Relaxed structures: In0.25Al0.75Sb/InAs0.375Sb0.625 on InP0.5625Sb0.4375(001)

Each layer is strained to the substrate's lattice, and an alloy is one quasirandom cell.

Bulk In0.25Al0.75Sb, strained in its (001) plane (12 Al, 4 In and 16 Sb atoms), relaxed in r2SCAN+rVV10:
32
Lattice="8.72 0 0 0 8.72 0 0 0 12.6734" pbc="T T T"
Al 4.403 4.376 0.77
Al 8.672 4.38 0.77
Al 4.412 8.702 0.77
In 8.671 8.701 0.771
Sb 2.176 4.361 2.221
Sb 2.265 -0.001 2.299
Sb 6.538 4.371 2.398
Sb 6.456 8.713 2.476
In 2.19 2.201 3.984
Al 6.527 2.198 3.985
In 2.191 6.519 3.985
Al 6.528 6.525 3.98
Sb 4.442 2.189 5.637
Sb 8.637 2.181 5.618
Sb 4.454 6.53 5.619
Sb 8.627 6.539 5.6
Al 8.679 4.371 7.149
Al 4.396 4.37 7.151
Al 4.399 8.708 7.153
Al 8.681 8.709 7.15
Sb 2.187 4.442 8.621
Sb 2.181 8.638 8.641
Sb 6.528 4.36 8.733
Sb 6.54 0 8.752
In 2.2 2.19 10.278
Al 6.523 2.192 10.276
Al 2.199 6.528 10.272
Al 6.526 6.529 10.277
Sb 8.713 6.457 11.782
Sb 4.458 2.178 11.937
Sb 8.626 2.264 11.86
Sb 4.374 6.539 11.858

Bulk InAs0.375Sb0.625, strained in its (001) plane (InAs0.375Sb0.625), relaxed in r2SCAN+rVV10:
{"group": "Pm", "cell": {"a": 8.72, "b": 8.72, "c": 13.131, "beta": 90.0}, "sites": [["As", "1a", 0.0054, 0, 0.4328], ["As", "1a", 0.4958, 0, 0.4332], ["As", "1a", 0.4964, 0, 0.9422], ["As", "1b", 0.4937, 0.5, 0.4331], ["As", "2c", 0.2552, 0.2463, 0.1918], ["In", "1a", 0.2514, 0, 0.3118], ["In", "1a", 0.2618, 0, 0.8178], ["In", "1a", 0.7375, 0, 0.8206], ["In", "1a", 0.7503, 0, 0.3252], ["In", "1b", 0.2495, 0.5, 0.8083], ["In", "1b", 0.2606, 0.5, 0.304], ["In", "1b", 0.7374, 0.5, 0.3173], ["In", "1b", 0.7503, 0.5, 0.8116], ["In", "2c", 0.0012, 0.2374, 0.5561], ["In", "2c", 0.0116, 0.2499, 0.0734], ["In", "2c", 0.4898, 0.2388, 0.0646], ["In", "2c", 0.498, 0.2499, 0.5478], ["Sb", "1a", 0.0027, 0, 0.9419], ["Sb", "1b", 0.0033, 0.5, 0.9418], ["Sb", "1b", 0.004, 0.5, 0.4337], ["Sb", "1b", 0.4967, 0.5, 0.941], ["Sb", "2c", 0.254, 0.2451, 0.6834], ["Sb", "2c", 0.7455, 0.2454, 0.6833], ["Sb", "2c", 0.7464, 0.2459, 0.1914]]}

A superlattice of the two layers (17 Al, 11 As, 31 In and 37 Sb atoms), relaxed in r2SCAN:
96
Lattice="8.72 0 0 0 8.72 0 0 0 38.699" pbc="T T T"
Al 4.369 0.007 0.686
Al 8.71 4.257 0.744
Al 4.364 4.353 0.695
In 8.707 0.082 0.761
Sb 2.189 4.337 2.213
Sb 2.287 0.013 2.294
Sb 6.524 4.331 2.311
Sb 6.432 0.019 2.39
Al 6.506 2.194 3.944
In 2.19 6.513 3.947
Al 6.528 6.519 3.876
In 2.214 2.2 3.988
Sb 8.609 6.537 5.538
Sb 4.457 2.186 5.635
Sb 8.627 2.178 5.574
Sb 4.472 6.527 5.559
Al 4.403 4.382 7.119
Al 8.674 4.373 7.103
Al 4.405 8.692 7.12
Al 8.676 8.703 7.104
Sb 2.185 4.444 8.585
Sb 2.178 8.633 8.603
Sb 6.533 4.363 8.701
Sb 6.544 8.716 8.718
Al 6.527 2.19 10.241
Al 2.199 6.527 10.245
Al 6.53 6.529 10.243
In 2.201 2.189 10.253
Sb 8.708 6.459 11.75
Sb 8.619 2.261 11.84
Sb 4.383 6.54 11.829
Sb 4.47 2.176 11.913
Al 4.42 4.379 13.42
Al 8.659 4.388 13.415
Al 4.43 8.698 13.425
In 8.656 8.692 13.427
Sb 2.176 4.37 14.835
Sb 2.268 8.712 14.926
Sb 6.542 4.386 15.08
Sb 6.457 8.698 15.169
In 2.172 2.208 16.585
In 2.2 6.514 16.613
Al 6.536 2.202 16.663
Al 6.525 6.519 16.718
Sb 4.405 2.206 18.238
Sb 8.667 2.184 18.259
Sb 4.404 6.517 18.311
Sb 8.682 6.537 18.273
In 0.077 0.003 20.011
In 4.29 0.033 19.98
In 4.291 4.328 20.028
In 0.077 4.358 20.017
As 2.198 0.022 21.594
Sb 6.528 0.023 21.642
As 2.187 4.339 21.613
Sb 6.54 4.339 21.661
In 2.238 6.545 23.109
In 2.186 2.177 23.187
In 6.45 6.546 23.321
In 6.546 2.176 23.395
As 0.053 2.179 24.809
As 4.314 2.18 24.805
As 4.291 6.541 24.802
Sb 0.041 6.543 24.862
In 4.335 0 26.324
In 4.335 4.361 26.324
In 0.014 0.123 26.451
In 0.015 4.239 26.45
Sb 2.216 0.047 28.123
Sb 6.497 0.043 28.113
Sb 2.217 4.315 28.128
Sb 6.496 4.318 28.117
In 2.17 6.544 29.766
In 6.55 6.544 29.808
In 2.276 2.177 29.899
In 6.43 2.177 29.93
Sb 0.022 2.179 31.543
As 4.326 2.169 31.524
Sb 0.032 6.547 31.539
Sb 4.331 6.554 31.506
In 4.268 4.263 33.109
In 4.274 0.1 33.156
In 0.112 0.003 33.288
In 0.112 4.364 33.276
Sb 6.507 0.047 34.834
As 2.256 4.33 34.818
Sb 6.486 4.325 34.787
As 2.24 0.04 34.856
In 2.314 6.53 36.322
In 2.22 2.203 36.432
In 6.384 6.527 36.454
In 6.519 2.209 36.578
Sb 0.014 6.447 37.937
As 0.033 2.274 37.982
As 4.341 2.184 38.09
As 4.325 6.539 38.091
